Relaxed structures: MnHg3Se4

In MnHg3Se4, every Hg atom was replaced by Mg, Zn or Cd. Each began in the structure of MnHg3Se4, and the atoms and the lattice relaxed within its symmetry.

MnHg3Se4 (P-42m), spin-polarized, relaxed in PBEsol:
{"group": "P-42m", "cell": {"a": 6.028, "c": 6.026}, "sites": [["Hg", "1d", 0.5, 0.5, 0], ["Hg", "2f", 0, 0.5, 0.5], ["Mn", "1a", 0, 0, 0], ["Se", "4n", 0.2371, 0.2371, 0.7629]]}

MnHg3Se4 (P-42m), spin-polarized, relaxed in HISS:
{"group": "P-42m", "cell": {"a": 6.081, "c": 6.079}, "sites": [["Hg", "1d", 0.5, 0.5, 0], ["Hg", "2f", 0, 0.5, 0.5], ["Mn", "1a", 0, 0, 0], ["Se", "4n", 0.2443, 0.2443, 0.7557]]}

MnMg3Se4 (P-42m), spin-polarized, relaxed in PBEsol:
{"group": "P-42m", "cell": {"a": 5.897, "c": 5.888}, "sites": [["Mg", "1d", 0.5, 0.5, 0], ["Mg", "2f", 0, 0.5, 0.5], ["Mn", "1a", 0, 0, 0], ["Se", "4n", 0.2452, 0.2452, 0.7548]]}

MnMg3Se4 (P-42m), spin-polarized, relaxed in HISS:
{"group": "P-42m", "cell": {"a": 5.937, "c": 5.935}, "sites": [["Mg", "1d", 0.5, 0.5, 0], ["Mg", "2f", 0, 0.5, 0.5], ["Mn", "1a", 0, 0, 0], ["Se", "4n", 0.25, 0.25, 0.75]]}

MnZn3Se4 (P-42m), spin-polarized, relaxed in PBEsol:
{"group": "P-42m", "cell": {"a": 5.667, "c": 5.659}, "sites": [["Mn", "1a", 0, 0, 0], ["Se", "4n", 0.2522, 0.2522, 0.7478], ["Zn", "1d", 0.5, 0.5, 0], ["Zn", "2f", 0, 0.5, 0.5]]}

MnZn3Se4 (P-42m), spin-polarized, relaxed in HISS:
{"group": "P-42m", "cell": {"a": 5.731, "c": 5.73}, "sites": [["Mn", "1a", 0, 0, 0], ["Se", "4n", 0.256, 0.256, 0.744], ["Zn", "1d", 0.5, 0.5, 0], ["Zn", "2f", 0, 0.5, 0.5]]}

MnCd3Se4 (P-42m), spin-polarized, relaxed in HISS:
{"group": "P-42m", "cell": {"a": 6.063, "c": 6.062}, "sites": [["Cd", "1d", 0.5, 0.5, 0], ["Cd", "2f", 0, 0.5, 0.5], ["Mn", "1a", 0, 0, 0], ["Se", "4n", 0.245, 0.245, 0.755]]}

MnCd3Se4 (P-42m), held on the lattice of MnHg3Se4, spin-polarized, relaxed in r2SCAN:
{"group": "P-42m", "cell": {"a": 6.099, "c": 6.096}, "sites": [["Cd", "1d", 0.5, 0.5, 0], ["Cd", "2f", 0, 0.5, 0.5], ["Mn", "1a", 0, 0, 0], ["Se", "4n", 0.2424, 0.2424, 0.7576]]}

MnCd3Se4 (P-42m), held on the lattice of MnHg3Se4, spin-polarized, relaxed in PBEsol:
{"group": "P-42m", "cell": {"a": 6.028, "c": 6.026}, "sites": [["Cd", "1d", 0.5, 0.5, 0], ["Cd", "2f", 0, 0.5, 0.5], ["Mn", "1a", 0, 0, 0], ["Se", "4n", 0.2402, 0.2402, 0.7598]]}

MnCd3Se4 (started in P-42m), held on the lattice of MnHg3Se4, spin-polarized, relaxed in HISS:
{"group": "P-43m", "cell": {"a": 6.08}, "sites": [["Cd", "3c", 0, 0.5, 0.5], ["Mn", "1a", 0, 0, 0], ["Se", "4e", 0.2451, 0.2451, 0.2451]]}
